Relaxed crystal structures

Ba2(C3O3N3)(OCN) (P-1), relaxed in HSE06:
{"group": "P-1", "cell": {"a": 6.974, "b": 7.011, "c": 9.902, "alpha": 81.11, "beta": 80.83, "gamma": 61.05}, "sites": [["Ba", "2i", 0.1568, 0.1521, 0.0731], ["Ba", "2i", 0.2347, 0.2246, 0.6447], ["C", "2i", 0.2446, 0.7565, 0.5014], ["C", "2i", 0.2718, 0.6335, 0.1662], ["C", "2i", 0.3591, 0.4818, 0.8467], ["C", "2i", 0.5169, 0.2697, 0.1625], ["O", "2i", 0.0754, 0.7925, 0.1644], ["O", "2i", 0.147, 0.6512, 0.5075], ["O", "2i", 0.1963, 0.4416, 0.8553], ["O", "2i", 0.5526, 0.0727, 0.1587], ["N", "2i", 0.3052, 0.4269, 0.1718], ["N", "2i", 0.3391, 0.8595, 0.4956], ["N", "2i", 0.3108, 0.6923, 0.8457], ["N", "2i", 0.4357, 0.6854, 0.1603]]}

NaBaGaS3 (Pnma), relaxed in HSE06:
{"group": "Pnma", "cell": {"a": 19.674, "b": 8.853, "c": 6.997}, "sites": [["Na", "4a", 0, 0, 0], ["Na", "4c", 0.1125, 0.25, 0.2051], ["Ba", "8d", 0.1682, 0.5087, 0.6955], ["Ga", "4c", 0.3143, 0.25, 0.7217], ["Ga", "4c", 0.4624, 0.25, 0.8851], ["S", "4c", 0.0599, 0.25, 0.7805], ["S", "4c", 0.2392, 0.25, 0.9665], ["S", "4c", 0.2526, 0.25, 0.4543], ["S", "4c", 0.4563, 0.25, 0.2053], ["S", "8d", 0.109, 0.5567, 0.2617]]}

RbBaP (Pnma), relaxed in HSE06:
{"group": "Pnma", "cell": {"a": 8.86, "b": 5.396, "c": 9.309}, "sites": [["Rb", "4c", 0.0189, 0.25, 0.1728], ["Ba", "4c", 0.155, 0.25, 0.5872], ["P", "4c", 0.293, 0.25, 0.9041]]}

BaCaZnS3 (Pnma), relaxed in HSE06:
{"group": "Pnma", "cell": {"a": 10.874, "b": 4.066, "c": 13.623}, "sites": [["Ba", "4c", 0.2116, 0.25, 0.4989], ["Ca", "4c", 0.4741, 0.25, 0.7356], ["Zn", "4c", 0.276, 0.25, 0.2208], ["S", "4c", 0.1135, 0.25, 0.1123], ["S", "4c", 0.4564, 0.25, 0.1275], ["S", "4c", 0.2286, 0.25, 0.8196]]}

BaSrZnS3 (Pnma), relaxed in HSE06:
{"group": "Pnma", "cell": {"a": 11.649, "b": 4.184, "c": 12.494}, "sites": [["Ba", "4c", 0.1785, 0.25, 0.4895], ["Sr", "4c", 0.5069, 0.25, 0.6801], ["Zn", "4c", 0.2531, 0.25, 0.2031], ["S", "4c", 0.1245, 0.25, 0.0617], ["S", "4c", 0.4443, 0.25, 0.1461], ["S", "4c", 0.2726, 0.25, 0.7988]]}

RbBaP (P4/nmm), relaxed in HSE06:
{"group": "P4/nmm", "origin": 2, "cell": {"a": 5.637, "c": 7.907}, "sites": [["Ba", "2a", 0.75, 0.25, 0], ["Rb", "2c", 0.25, 0.25, 0.6063], ["P", "2c", 0.25, 0.25, 0.1914]]}
